Relaxed point defects in BaTeS3 (Pnma)

Each is one defect in a periodic cell, named by the atoms that it adds and removes. Nearby atoms may have rearranged, and its site needn't be the most stable one. Unless it was free, the lattice is the bulk crystal's, which may come from another functional.

I in place of one Te atom (Ba12IS36Te11, charge +1), relaxed in r2SCAN+rVV10:
60
Lattice="-7.4349 6.9121 0 0 0 10.9809 7.4349 13.8243 0" pbc="T T T"
S -4.702 5.181 0.622
S 2.708 5.164 0.624
S 2.717 12.061 0.612
Ba -5.641 8.628 1.032
Ba 1.834 8.648 0.951
Ba 1.834 15.554 0.962
S -0.935 7.019 1.711
S -0.951 10.278 1.701
S 6.49 13.915 1.732
S -0.934 17.191 1.726
S -0.921 3.373 1.76
S -0.918 13.921 1.763
Te -3.555 5.178 2.698
Te -3.564 12.095 2.692
Te 3.869 12.079 2.687
Te 0.151 5.213 2.808
Te 0.15 12.081 2.807
Te 0.146 19.007 2.801
S 2.782 7.011 3.743
S 2.781 10.256 3.745
S 2.77 13.899 3.749
S 2.801 17.163 3.735
S -4.647 6.99 3.778
S -4.652 10.279 3.764
Ba -1.881 8.649 4.475
Ba 5.538 15.531 4.54
Ba -1.898 15.56 4.539
S -1.023 5.233 4.88
S -1.001 12.074 4.89
S 6.421 12.112 4.875
S -6.394 8.637 6.123
S 0.982 8.622 6.087
S 1.003 15.547 6.095
Ba 1.841 5.25 6.419
Ba 1.914 12.106 6.433
Ba 1.851 18.929 6.417
S -2.736 3.576 7.223
S -2.864 6.814 7.231
S -2.879 10.484 7.236
S -2.775 13.718 7.217
S 4.684 13.753 7.238
S 4.638 10.457 7.255
Te -0.128 1.72 8.19
Te -0.168 8.638 8.155
Te -0.14 15.545 8.175
I -3.926 8.645 8.275
Te 3.555 8.625 8.295
Te 3.583 15.579 8.287
S -6.426 6.833 9.245
S 0.87 6.801 9.224
S 0.899 10.451 9.23
S 0.974 13.74 9.241
S 0.933 17.372 9.245
S 1.031 3.504 9.268
Ba 5.615 12.09 10.032
Ba -1.811 5.094 10.061
Ba -1.81 12.186 10.056
S -2.798 8.671 10.339
S -2.72 15.548 10.362
S 4.728 15.59 10.365

I in place of one Te atom (Ba12IS36Te11, charge -1), loosely relaxed in r2SCAN+rVV10:
60
Lattice="-7.4349 6.9121 0 0 0 10.9809 7.4349 13.8243 0" pbc="T T T"
S 2.639 12.245 0.558
S -4.52 5.223 0.719
S 2.628 5.226 0.665
Ba 1.7 8.55 0.848
Ba -5.502 8.568 0.897
Ba 1.787 15.601 0.959
S -0.974 10.313 1.637
S -1.01 14.016 1.617
S 6.493 13.961 1.684
S -0.99 17.236 1.713
S -0.846 3.361 1.894
S -0.953 6.959 1.997
Te 3.805 12.126 2.62
Te 0.128 12.216 2.639
Te -3.567 12.133 2.689
Te 0.099 19.055 2.77
Te -3.553 5.2 2.876
Te 0.274 5.177 2.91
S 2.716 10.262 3.577
S -4.627 10.252 3.708
S -4.723 7.018 3.834
S 2.673 13.89 3.76
S 2.726 17.159 3.792
S 2.744 6.953 3.859
Ba -1.823 9.009 4.528
Ba -1.979 15.599 4.523
Ba 5.441 15.456 4.595
S -0.987 12.225 4.721
S 6.358 12.15 4.843
S -0.702 4.826 5.285
S -6.466 8.547 6.108
S 0.999 8.815 6.07
S 0.878 15.65 6.147
S -1.797 6.288 6.179
Ba 1.687 12.049 6.485
Ba 1.752 19.001 6.453
Ba 2.323 4.797 6.689
S 4.545 10.502 7.153
S -2.142 10.583 7.214
S -2.78 13.789 7.245
S 4.462 13.8 7.247
S -2.982 3.682 7.376
Te -0.313 8.7 8.072
Te -0.228 1.719 8.154
Te 3.391 8.665 8.222
Te -0.289 15.593 8.224
Te 3.427 15.622 8.376
I -3.717 7.699 8.876
S -6.884 6.647 9.123
S 1.054 6.787 9.14
S 0.809 13.745 9.222
S 0.977 3.396 9.323
S 0.893 10.395 9.291
S 0.836 17.378 9.339
Ba -1.889 12.074 9.93
Ba 5.4 12.024 9.956
Ba -1.593 5.127 10.12
S 4.554 8.746 10.317
S 4.684 15.616 10.396
S -2.424 8.873 10.61

I in place of one Te atom (Ba12IS36Te11, charge -3), loosely relaxed in r2SCAN+rVV10:
60
Lattice="-7.4349 6.9121 0 0 0 10.9809 7.4349 13.8243 0" pbc="T T T"
S 2.726 12.264 0.608
S -4.527 5.113 0.685
S 2.675 5.084 0.668
Ba -5.317 8.508 0.683
Ba 1.572 8.676 0.91
Ba 2.002 15.722 1.038
S -1.261 10.267 1.45
S -2.035 14.116 1.592
S 6.532 13.842 1.717
S -0.754 3.253 1.772
S -0.853 17.11 1.768
S -0.868 6.86 2.009
Te 3.817 12.006 2.682
Te -3.498 12.096 2.711
Te -0.029 13.391 2.746
Te 0.443 5.046 2.786
Te 0.213 18.973 2.789
Te -3.441 5.197 2.869
S -4.639 7.101 3.626
S 2.574 10.264 3.676
S -4.76 10.218 3.784
S 2.65 6.861 3.924
S 2.919 13.858 3.854
S 2.852 17.17 3.877
Ba -1.832 9.077 4.418
Ba 5.628 15.418 4.54
Ba -2.066 15.598 4.571
S -1.002 12.375 4.74
S 6.501 12.087 4.886
S -0.576 4.699 5.151
S -2.108 6.005 5.319
S -6.428 8.537 6.113
S 0.84 8.654 6.114
S 0.875 15.547 6.21
Ba -5.486 5.302 6.474
Ba 1.582 12.082 6.474
Ba 2.347 4.886 6.631
S 4.471 10.579 7.119
S -2.04 10.777 7.089
S -2.878 3.644 7.333
S 4.491 13.776 7.26
S -2.831 13.88 7.305
Te -0.182 1.737 8.159
Te -0.401 8.814 8.188
Te 3.313 8.772 8.206
Te -0.266 15.657 8.285
I -3.492 7.372 8.435
Te 3.518 15.626 8.371
S 1.037 3.463 9.244
S -6.856 6.722 9.239
S 0.929 6.874 9.189
S 0.901 10.518 9.296
S 0.916 17.445 9.315
S 0.793 13.858 9.424
Ba -1.908 12.132 9.952
Ba 5.442 12.054 9.991
Ba -1.599 5.104 10.173
S 4.395 8.913 10.307
S 4.755 15.598 10.407
S -2.153 9.089 10.954

I in place of one Te atom (Ba12IS36Te11, charge -2, atomic moments summing to 0.6 μB), loosely relaxed in r2SCAN+rVV10:
60
Lattice="-7.4349 6.9121 0 0 0 10.9809 7.4349 13.8243 0" pbc="T T T"
Ba -5.38 8.41 0.622
S 2.688 12.323 0.634
S -4.656 5.117 0.661
S 2.698 5.241 0.681
Ba 1.604 8.56 0.934
Ba 1.81 15.642 1.009
S -1.358 10.104 1.507
S -1.105 14.091 1.621
S 6.468 13.894 1.693
S -0.712 3.234 1.821
S -0.937 17.197 1.831
S -0.892 6.851 2.059
Te -3.512 12.143 2.722
Te 3.829 12.135 2.707
Te 0.156 12.41 2.686
Te 0.407 5.054 2.818
Te -3.532 5.198 2.819
Te 0.144 19.057 2.824
S -4.68 7.122 3.618
S 2.614 10.334 3.674
S -4.609 10.316 3.813
S 2.83 13.962 3.831
S 2.753 17.199 3.834
S 2.729 6.984 3.872
Ba -1.829 9.001 4.563
Ba 5.549 15.47 4.567
Ba -2.054 15.628 4.589
S -0.988 12.256 4.747
S 6.423 12.181 4.914
S -0.605 4.699 5.171
S -2.189 5.959 5.272
S -6.443 8.564 6.085
S 0.835 15.59 6.146
S 0.871 8.675 6.205
Ba -5.53 5.283 6.464
Ba 1.62 12.02 6.545
Ba 2.308 4.876 6.726
S 4.465 10.501 7.212
S -2.893 3.605 7.309
S -2.053 10.709 7.255
S -2.827 13.812 7.335
S 4.471 13.757 7.278
Te -0.206 1.714 8.131
Te -0.28 15.612 8.241
Te 3.317 8.676 8.301
Te -0.427 8.806 8.271
I -3.531 7.327 8.378
Te 3.464 15.612 8.359
S -6.891 6.683 9.19
S 0.98 3.421 9.275
S 0.932 6.803 9.254
S 0.824 13.782 9.274
S 0.857 17.396 9.321
S 0.911 10.469 9.408
Ba 5.415 12.018 10.001
Ba -1.878 12.139 10.008
Ba -1.655 5.063 10.196
S 4.48 8.786 10.393
S 4.685 15.611 10.402
S -2.245 9.035 10.906

I in place of one Te atom (Ba12IS36Te11, atomic moments summing to 0.6 μB), loosely relaxed in r2SCAN+rVV10:
60
Lattice="-7.4349 6.9121 0 0 0 10.9809 7.4349 13.8243 0" pbc="T T T"
S 2.627 5.258 0.636
S 2.629 12.121 0.622
S -4.603 5.212 0.656
Ba -5.575 8.56 0.85
Ba 1.774 8.654 0.935
Ba 1.794 15.571 0.974
S -0.958 10.307 1.677
S -0.988 13.957 1.702
S -0.848 3.39 1.815
S 6.47 13.943 1.753
S -0.961 17.215 1.758
S -0.953 7.009 1.896
Te -3.584 12.136 2.674
Te 3.815 12.102 2.679
Te -3.548 5.205 2.783
Te 0.257 5.218 2.802
Te 0.119 12.157 2.751
Te 0.125 19.039 2.811
S -4.706 10.29 3.678
S 2.745 10.273 3.722
S -4.669 7.037 3.777
S 2.77 6.998 3.807
S 2.71 13.908 3.767
S 2.77 17.188 3.782
Ba -1.917 8.963 4.516
Ba 5.477 15.422 4.608
Ba -1.925 15.584 4.558
S -1.037 12.192 4.836
S 6.4 12.118 4.889
S -0.865 4.77 5.11
S -6.399 8.519 6.146
S 1.043 8.783 6.059
S -1.736 6.259 6.22
S 0.953 15.597 6.157
Ba 1.809 12.1 6.472
Ba 1.804 19.007 6.47
Ba 2.037 5.017 6.564
S -2.639 10.516 7.2
S 4.601 10.509 7.214
S -2.795 13.755 7.235
S 4.532 13.777 7.265
S -2.949 3.652 7.383
Te -0.158 8.598 8.091
Te -0.204 1.714 8.17
Te -0.232 15.567 8.223
Te 3.506 8.677 8.271
Te 3.466 15.586 8.391
I -3.698 8.041 8.524
S -6.8 6.699 9.228
S 1.005 6.825 9.217
S 0.882 10.419 9.231
S 0.926 3.476 9.283
S 0.825 13.714 9.256
S 0.867 17.362 9.329
Ba -1.903 12.045 9.948
Ba 5.458 12.055 10.024
Ba -1.715 5.149 10.078
S 4.633 8.714 10.364
S 4.695 15.576 10.424
S -2.536 8.762 10.516

I in place of one Te atom (Ba12IS36Te11, charge +1), loosely relaxed in HSE06:
60
Lattice="-7.4349 6.9121 0 0 0 10.9809 7.4349 13.8243 0" pbc="T T T"
S -4.67 5.186 0.629
S 2.746 5.162 0.634
S 2.748 12.065 0.622
Ba -5.667 8.63 1.036
Ba 1.825 8.657 0.955
Ba 1.822 15.555 0.959
S -0.924 7.005 1.716
S -0.942 10.293 1.709
S 6.499 13.901 1.741
S -0.921 17.203 1.739
S -0.915 3.385 1.778
S -0.909 13.912 1.782
Te -3.554 5.178 2.697
Te -3.562 12.098 2.696
Te 3.875 12.077 2.684
Te 0.158 5.214 2.805
Te 0.156 12.078 2.801
Te 0.154 19.008 2.795
S 2.793 7.004 3.736
S 2.794 10.272 3.742
S 2.783 13.885 3.738
S 2.811 17.176 3.728
S -4.634 6.979 3.774
S -4.64 10.292 3.76
Ba -1.884 8.649 4.447
Ba 5.528 15.525 4.538
Ba -1.906 15.562 4.541
S -0.997 5.242 4.863
S -0.972 12.066 4.871
S 6.45 12.112 4.855
S -6.418 8.637 6.14
S 0.95 8.618 6.097
S 0.97 15.544 6.109
Ba 1.843 5.258 6.412
Ba 1.923 12.116 6.431
Ba 1.845 18.912 6.41
S -2.746 3.562 7.232
S -2.888 6.835 7.244
S -2.898 10.457 7.247
S -2.79 13.722 7.222
S 4.678 13.774 7.25
S 4.623 10.447 7.253
Te -0.124 1.72 8.197
Te -0.154 8.639 8.164
Te -0.152 15.546 8.177
I -3.939 8.644 8.28
Te 3.562 8.624 8.292
Te 3.576 15.583 8.29
S -6.433 6.84 9.23
S 0.862 6.806 9.217
S 0.891 10.449 9.223
S 0.964 13.758 9.23
S 0.922 17.357 9.231
S 1.025 3.493 9.255
Ba 5.625 12.08 10.036
Ba -1.795 5.066 10.075
Ba -1.787 12.213 10.07
S -2.835 8.667 10.322
S -2.756 15.545 10.357
S 4.7 15.587 10.354

I in place of one Te atom (Ba12IS36Te11, atomic moments summing to 0.6 μB), loosely relaxed in HSE06:
60
Lattice="-7.4349 6.9121 0 0 0 10.9809 7.4349 13.8243 0" pbc="T T T"
S 2.655 12.137 0.625
S -4.607 5.228 0.718
S 2.708 5.234 0.651
Ba -5.571 8.553 0.87
Ba 1.776 8.657 0.934
Ba 1.769 15.586 0.969
S -0.972 10.336 1.685
S -0.976 13.957 1.708
S -0.85 3.406 1.801
S 6.487 13.95 1.774
S -0.962 17.239 1.759
S -0.919 7.02 1.985
Te -3.568 12.136 2.704
Te 3.821 12.109 2.667
Te 0.13 12.161 2.733
Te -3.569 5.21 2.827
Te 0.272 5.189 2.804
Te 0.117 19.044 2.814
S -4.674 10.289 3.682
S 2.757 10.283 3.685
S -4.687 7.005 3.845
S 2.752 6.97 3.817
S 2.712 13.893 3.751
S 2.763 17.189 3.785
Ba -1.862 9.004 4.545
Ba 5.452 15.399 4.602
Ba -1.949 15.582 4.56
S -0.98 12.203 4.813
S 6.394 12.116 4.868
S -0.821 4.709 5.033
S -1.549 6.252 6.138
S 1.079 8.868 6.094
S -6.47 8.485 6.205
S 0.904 15.616 6.163
Ba 1.821 12.098 6.48
Ba 1.744 18.971 6.508
Ba 2.031 4.978 6.594
S 4.609 10.496 7.228
S -2.569 10.602 7.192
S -2.832 13.771 7.264
S 4.522 13.808 7.281
S -2.94 3.664 7.375
Te -0.141 8.598 8.085
Te -0.239 1.707 8.232
Te -0.248 15.556 8.219
I -3.768 8.126 8.266
Te 3.497 8.689 8.281
Te 3.457 15.619 8.372
S 1.008 6.838 9.206
S 0.835 13.731 9.236
S 0.872 3.475 9.312
S -6.792 6.733 9.295
S 0.839 10.392 9.267
S 0.834 17.35 9.308
Ba -1.872 12.037 9.961
Ba 5.467 12.053 10.032
Ba -1.739 5.214 10.101
S -2.586 8.424 10.307
S 4.625 8.734 10.352
S 4.629 15.588 10.408

I in place of one Te atom (Ba12IS36Te11, charge -1), loosely relaxed in HSE06:
60
Lattice="-7.4349 6.9121 0 0 0 10.9809 7.4349 13.8243 0" pbc="T T T"
S 2.663 12.252 0.577
S -4.491 5.234 0.73
S 2.635 5.25 0.67
Ba 1.68 8.546 0.836
Ba -5.517 8.548 0.893
Ba 1.774 15.582 0.965
S -1.005 14.001 1.622
S -0.952 10.343 1.672
S 6.49 13.943 1.714
S -0.976 17.237 1.746
S -0.828 3.378 1.908
S -0.94 6.958 2.031
Te 3.795 12.126 2.635
Te 0.126 12.221 2.649
Te -3.578 12.148 2.683
Te 0.109 19.051 2.775
Te -3.56 5.222 2.88
Te 0.285 5.181 2.912
S 2.722 10.274 3.586
S -4.623 10.283 3.704
S -4.747 7.021 3.811
S 2.7 13.893 3.753
S 2.744 17.184 3.787
S 2.766 6.957 3.852
Ba -1.819 9.056 4.536
Ba -1.991 15.59 4.531
Ba 5.445 15.444 4.592
S -0.982 12.235 4.72
S 6.384 12.146 4.829
S -0.661 4.814 5.234
S -1.788 6.267 6.068
S -6.503 8.525 6.127
S 0.985 8.868 6.087
S 0.848 15.665 6.164
Ba 1.745 18.983 6.433
Ba 1.682 12.048 6.488
Ba 2.33 4.78 6.7
S 4.524 10.498 7.169
S -2.162 10.584 7.225
S 4.457 13.809 7.248
S -2.804 13.794 7.27
S -2.968 3.679 7.368
Te -0.303 8.7 8.067
Te -0.244 1.689 8.16
Te 3.405 8.676 8.229
Te -0.289 15.593 8.229
Te 3.44 15.629 8.356
I -3.669 7.687 8.879
S -6.885 6.631 9.117
S 1.023 6.812 9.119
S 0.803 13.755 9.21
S 0.963 3.361 9.304
S 0.871 10.385 9.275
S 0.83 17.357 9.333
Ba -1.864 12.046 9.915
Ba 5.406 12.017 9.96
Ba -1.576 5.101 10.151
S 4.522 8.774 10.314
S 4.648 15.6 10.378
S -2.453 8.841 10.597

I in place of one Te atom (Ba12IS36Te11, charge -2, atomic moments summing to 0.6 μB), relaxed in HSE06:
60
Lattice="-7.4349 6.9121 0 0 0 10.9809 7.4349 13.8243 0" pbc="T T T"
Ba -5.363 8.387 0.604
S 2.702 12.327 0.649
S -4.613 5.121 0.682
S 2.712 5.24 0.695
Ba 1.566 8.556 0.903
Ba 1.802 15.649 1.008
S -1.351 10.1 1.505
S -1.068 14.072 1.631
S 6.468 13.883 1.71
S -0.709 3.247 1.82
S -0.945 17.206 1.838
S -0.886 6.847 2.072
Te 3.816 12.143 2.711
Te -3.522 12.154 2.723
Te 0.161 12.395 2.691
Te 0.394 5.053 2.818
Te -3.546 5.207 2.827
Te 0.14 19.051 2.816
S -4.69 7.106 3.626
S 2.636 10.345 3.668
S -4.596 10.344 3.825
S 2.83 13.96 3.822
S 2.754 17.214 3.824
S 2.747 6.979 3.851
Ba -1.835 9.014 4.562
Ba 5.539 15.466 4.569
Ba -2.059 15.626 4.591
S -0.971 12.258 4.732
S 6.45 12.176 4.891
S -0.586 4.723 5.126
S -2.153 5.967 5.291
S -6.485 8.549 6.122
S 0.851 8.729 6.217
S 0.802 15.599 6.174
Ba -5.515 5.292 6.465
Ba 1.614 12.015 6.544
Ba 2.328 4.857 6.74
S 4.452 10.492 7.22
S -2.896 3.591 7.297
S -2.058 10.693 7.267
S 4.46 13.758 7.274
S -2.841 13.818 7.351
Te -0.237 1.702 8.148
Te 3.332 8.681 8.303
Te -0.418 8.809 8.255
Te -0.287 15.607 8.255
Te 3.472 15.607 8.341
I -3.523 7.315 8.402
S -6.892 6.683 9.187
S 0.936 6.829 9.226
S 0.961 3.398 9.26
S 0.818 13.789 9.262
S 0.847 17.381 9.315
S 0.9 10.46 9.378
Ba 5.415 12.024 10.001
Ba -1.861 12.109 10.01
Ba -1.624 5.069 10.198
S 4.444 8.807 10.387
S 4.647 15.6 10.382
S -2.231 9.042 10.92

I in place of one Te atom (Ba12IS36Te11, charge -3), relaxed in HSE06:
60
Lattice="-7.4349 6.9121 0 0 0 10.9809 7.4349 13.8243 0" pbc="T T T"
S 2.746 12.299 0.628
S -4.507 5.114 0.717
S 2.679 5.067 0.686
Ba -5.308 8.501 0.677
Ba 1.511 8.724 0.864
Ba 1.997 15.741 1.046
S -1.282 10.253 1.457
S -2.03 14.11 1.58
S 6.538 13.834 1.723
S -0.733 3.258 1.787
S -0.85 17.125 1.799
S -0.849 6.85 2.03
Te 3.836 12.029 2.681
Te -3.518 12.095 2.711
Te -0.048 13.367 2.704
Te 0.436 5.041 2.801
Te 0.204 18.979 2.801
Te -3.448 5.204 2.875
S -4.635 7.089 3.632
S 2.626 10.265 3.629
S -4.735 10.233 3.789
S 2.918 13.851 3.843
S 2.671 6.838 3.925
S 2.855 17.191 3.865
Ba -1.818 9.096 4.427
Ba 5.613 15.409 4.534
Ba -2.067 15.55 4.568
S -0.994 12.398 4.697
S -0.906 19.019 4.882
S -0.56 4.711 5.113
S -2.081 6.013 5.324
S -6.466 8.522 6.131
S 0.835 8.738 6.127
S 0.835 15.527 6.227
Ba -5.47 5.329 6.484
Ba 1.573 12.053 6.453
Ba 2.389 4.853 6.629
S 4.456 10.556 7.14
S -2.026 10.773 7.107
S -2.875 3.614 7.313
S 4.482 13.784 7.275
S -2.843 13.878 7.346
Te -0.202 1.72 8.165
Te -0.398 8.829 8.175
Te 3.312 8.769 8.216
Te -0.26 15.643 8.299
I -3.487 7.351 8.449
Te 3.501 15.626 8.352
S 1.014 3.436 9.225
S -6.859 6.722 9.233
S 0.921 6.911 9.18
S 0.881 10.522 9.272
S 0.9 17.43 9.312
S 0.785 13.863 9.429
Ba 5.439 12.042 9.983
Ba -1.888 12.108 9.966
Ba -1.569 5.102 10.197
S 4.363 8.933 10.31
S 4.729 15.608 10.37
S -2.141 9.087 10.952

P in place of one S atom (Ba12PS35Te12, charge -1), relaxed in r2SCAN+rVV10:
60
Lattice="-7.4349 6.9121 0 0 0 10.9809 7.4349 13.8243 0" pbc="T T T"
S -4.706 5.151 0.609
S 2.715 5.18 0.613
S 2.742 12.079 0.615
Ba -5.564 8.642 0.919
Ba 1.801 8.632 0.951
Ba 1.822 15.565 0.961
S -0.931 6.991 1.74
S -0.935 10.293 1.746
S -0.914 13.93 1.735
S -0.939 17.21 1.728
S -0.908 3.362 1.751
S 6.531 13.928 1.771
Te -3.549 5.152 2.683
Te -3.551 12.111 2.68
Te 3.89 12.097 2.691
Te 0.174 5.185 2.817
Te 0.17 12.113 2.806
Te 0.176 19.007 2.818
S -4.62 10.278 3.735
S 2.796 10.267 3.735
S -4.654 6.964 3.757
S 2.781 7.009 3.757
S 2.81 13.918 3.761
S 2.809 17.155 3.754
Ba -1.909 15.544 4.543
Ba -1.833 1.733 4.591
Ba -1.933 8.622 4.56
S -1.011 5.223 4.878
S -0.996 12.14 4.874
S 6.438 12.084 4.883
P -6.206 8.639 6.071
S 0.956 8.669 6.1
S 0.962 15.509 6.106
Ba 1.869 12.089 6.45
Ba 1.87 5.125 6.456
Ba -5.544 5.242 6.467
S -2.777 6.827 7.235
S -2.796 10.475 7.216
S 4.616 10.466 7.24
S -2.828 13.73 7.234
S 4.609 13.724 7.229
S -2.828 3.573 7.253
Te -0.067 1.724 8.069
Te -0.215 8.645 8.178
Te -3.966 8.653 8.224
Te -0.199 15.527 8.176
Te 3.515 8.643 8.292
Te 3.545 15.557 8.297
S 0.891 6.818 9.219
S 0.888 13.714 9.249
S 0.885 17.354 9.231
S 0.967 3.546 9.299
S -6.46 6.807 9.286
S 0.909 10.449 9.258
Ba -1.815 5.171 10.019
Ba -1.867 12.033 10.016
Ba 5.633 12.164 10.013
S -2.688 8.694 10.339
S -2.764 15.575 10.363
S 4.674 15.559 10.377

P in place of one S atom (Ba12PS35Te12, charge +1), loosely relaxed in r2SCAN+rVV10:
60
Lattice="-7.4349 6.9121 0 0 0 10.9809 7.4349 13.8243 0" pbc="T T T"
S 2.727 12.045 0.624
S -4.872 5.201 0.658
S 2.773 5.255 0.676
Ba 1.802 15.614 0.95
Ba 1.918 8.68 1.046
Ba -5.598 8.706 1.127
S -0.862 7.03 1.581
S -0.967 3.381 1.701
S 6.527 13.915 1.689
S -0.874 13.957 1.736
S -0.9 10.299 1.75
S -0.979 17.208 1.76
Te -3.583 5.218 2.665
Te 0.124 5.204 2.728
Te 3.876 12.119 2.713
Te -3.45 12.157 2.706
Te 0.205 12.135 2.799
Te 0.131 19.018 2.824
S 2.748 13.935 3.746
S 2.825 17.2 3.736
S -4.663 7.01 3.792
S 2.837 7.056 3.758
S -4.479 10.298 3.777
S 2.805 10.298 3.792
Ba -1.821 8.556 4.444
Ba 5.519 15.525 4.506
Ba -1.879 15.57 4.576
S -1.062 5.286 4.795
S -0.963 12.19 4.851
S 6.412 12.167 4.909
S 0.957 1.944 5.954
S 0.999 15.615 6.096
Ba 1.899 5.191 6.186
S 0.949 8.561 6.171
Ba -5.507 5.174 6.393
Ba 1.842 12.096 6.475
S -2.714 3.527 7.22
S -2.838 6.853 7.227
S 4.624 13.694 7.243
S -1.971 10.299 7.336
S 4.427 10.33 7.305
S -2.775 13.569 7.272
Te -0.109 1.998 8.096
Te -0.335 8.736 8.148
Te -0.171 15.605 8.155
Te -3.973 8.717 8.275
Te 3.559 15.54 8.276
Te 3.505 8.424 8.374
S 0.788 5.685 9.003
S -6.057 7.271 9.151
S 0.938 13.797 9.235
S 0.874 17.485 9.202
S 0.959 10.34 9.333
P 1.23 3.699 9.455
Ba -2.081 5.159 10.031
Ba 5.553 12.112 10.019
Ba -1.764 12.125 10.117
S -2.862 8.682 10.357
S -2.699 15.502 10.387
S 4.678 15.551 10.36

P in place of one S atom (Ba12PS35Te12, charge +3), loosely relaxed in r2SCAN+rVV10:
60
Lattice="-7.4349 6.9121 0 0 0 10.9809 7.4349 13.8243 0" pbc="T T T"
S 2.426 4.615 0.252
S -4.947 5.157 0.719
S 2.509 12.088 0.78
Ba 1.878 8.751 0.997
Ba 1.829 15.648 0.973
Ba -5.581 8.455 1.145
S -0.828 7.016 1.514
S -0.925 3.342 1.583
S -0.818 10.299 1.69
S -0.794 13.947 1.688
S -1.039 17.213 1.72
S 6.49 13.92 1.839
Te 0.153 5.164 2.606
Te -3.621 5.187 2.711
Te 0.303 12.136 2.682
Te 3.876 12.117 2.787
Te -3.189 12.093 2.853
Te 0.086 18.96 2.869
S 3.002 7.071 3.525
S -4.423 10.299 3.75
S 2.795 13.931 3.841
S 2.852 17.151 3.78
S -4.71 6.973 3.871
S 2.774 10.297 3.851
Ba -1.838 8.444 4.373
Ba -1.823 1.784 4.636
S -1.461 12.165 4.585
Ba -1.875 15.69 4.597
S -1.033 5.254 4.693
S 6.324 12.089 4.931
Ba 1.888 5.457 6.01
S 0.924 8.764 6.058
S 0.955 15.491 6.132
S 1.015 2.3 6.328
Ba 1.827 18.871 6.446
Ba 2.008 12.163 6.529
S -2.882 6.791 7.173
S -2.768 13.638 7.185
S -2.823 3.562 7.266
S -2.129 10.241 7.313
S 4.799 13.759 7.27
S 4.516 10.394 7.448
Te -0.304 8.761 8.068
Te -0.176 15.536 8.225
Te -3.855 8.619 8.276
Te 3.584 15.516 8.305
Te 3.519 8.45 8.358
Te 0.059 2.239 8.473
S 0.62 5.881 8.819
S -6.33 7.141 9.239
P 1.926 4.355 9.276
S 0.905 10.371 9.272
S 0.936 13.724 9.278
S 0.895 17.41 9.252
Ba -2.215 5.159 10.047
Ba -1.835 12.098 10.094
Ba 5.666 12.262 10.074
S -2.779 8.489 10.363
S -2.799 15.273 10.437
S 4.666 15.541 10.416

P in place of one S atom (Ba12PS35Te12, atomic moments summing to 0.6 μB), loosely relaxed in r2SCAN+rVV10:
60
Lattice="-7.4349 6.9121 0 0 0 10.9809 7.4349 13.8243 0" pbc="T T T"
S 2.779 5.391 0.567
S -4.823 5.208 0.678
S 2.759 12.097 0.651
Ba 1.907 8.743 1.007
Ba 1.829 15.587 0.967
Ba -5.597 8.526 1.079
S -0.918 3.403 1.624
S -0.868 7.055 1.617
S -0.88 10.315 1.732
S 6.492 13.938 1.82
S -0.882 13.951 1.764
S -0.926 17.23 1.767
Te -3.466 12.164 2.598
Te -3.533 5.201 2.692
Te 0.167 5.206 2.69
Te 3.895 12.121 2.742
Te 0.199 12.126 2.818
Te 0.143 19.026 2.888
S -4.523 10.27 3.582
S 2.881 7.076 3.684
S -4.599 7 3.824
S 2.781 10.301 3.796
S 2.793 13.948 3.776
S 2.829 17.207 3.755
Ba -1.88 1.786 4.573
Ba -1.833 8.628 4.561
Ba -1.875 15.606 4.574
S -0.989 5.226 4.773
S -0.987 12.09 4.877
S 6.427 12.102 4.965
S -6.406 8.731 6.02
Ba 2.049 5.169 6.091
S 0.994 15.565 6.115
S 1.001 8.501 6.206
Ba -5.514 5.287 6.478
Ba 1.85 12.134 6.486
S -2.86 3.602 7.245
S -2.695 6.857 7.191
S -2.787 10.49 7.209
S -2.711 13.751 7.22
S 4.634 13.761 7.229
S 4.472 10.449 7.318
Te -0.119 1.924 8.146
Te -0.211 8.561 8.236
Te -0.172 15.599 8.184
Te -3.961 8.718 8.255
Te 3.524 15.571 8.291
Te 3.548 8.544 8.376
S 0.906 5.455 8.915
S -6.536 6.983 9.244
S 0.921 10.388 9.271
S 0.884 13.756 9.26
S 0.925 17.422 9.258
P 1.319 3.505 9.472
Ba -2.039 5.249 9.992
Ba -1.822 12.056 9.99
Ba 5.619 12.171 10.025
S -2.81 8.682 10.348
S -2.658 15.587 10.394
S 4.683 15.602 10.361

P in place of one S atom (Ba12PS35Te12, charge +2, atomic moments summing to 0.6 μB), loosely relaxed in r2SCAN+rVV10:
60
Lattice="-7.4349 6.9121 0 0 0 10.9809 7.4349 13.8243 0" pbc="T T T"
S 2.321 4.56 0.163
S 2.785 12.073 0.635
S -4.934 5.146 0.731
Ba 1.859 8.866 1.016
Ba 1.81 15.575 0.991
Ba -5.588 8.442 1.15
S -0.828 7.024 1.492
S -0.945 3.339 1.61
S -0.911 10.327 1.768
S -0.88 13.94 1.802
S 6.508 13.917 1.845
S -0.995 17.197 1.76
Te 0.154 5.177 2.594
Te -3.596 5.189 2.72
Te -3.338 12.135 2.724
Te 3.915 12.116 2.739
Te 0.25 12.137 2.839
Te 0.102 18.962 2.898
S 2.903 7.107 3.514
S -4.475 10.306 3.698
S 2.79 10.315 3.82
S 2.788 13.933 3.774
S 2.854 17.162 3.787
S -4.676 6.979 3.873
Ba -1.828 8.529 4.363
Ba -1.845 1.763 4.619
Ba -1.87 15.609 4.598
S -1.015 5.293 4.69
S -0.899 12.146 4.905
S 6.374 12.093 4.974
Ba 1.935 5.419 5.977
S 0.934 8.713 6.072
S 0.986 15.563 6.156
S 0.998 2.237 6.263
Ba 1.965 12.169 6.502
Ba 1.838 18.893 6.464
S -2.886 6.801 7.178
S -2.775 13.623 7.201
S -2.823 3.561 7.265
S -2.172 10.258 7.292
S 4.78 13.764 7.276
S 4.496 10.379 7.447
Te -0.327 8.77 8.05
Te -0.177 15.55 8.228
Te -3.877 8.631 8.264
Te 3.572 15.523 8.317
Te 0.011 2.187 8.4
Te 3.506 8.437 8.365
S 0.557 5.876 8.726
P 1.832 4.324 9.191
S -6.323 7.138 9.239
S 0.874 10.387 9.253
S 0.908 13.728 9.292
S 0.897 17.406 9.285
Ba -2.208 5.156 10.057
Ba -1.859 12.082 10.134
Ba 5.684 12.253 10.073
S -2.796 8.52 10.353
S -2.818 15.237 10.446
S 4.676 15.573 10.414
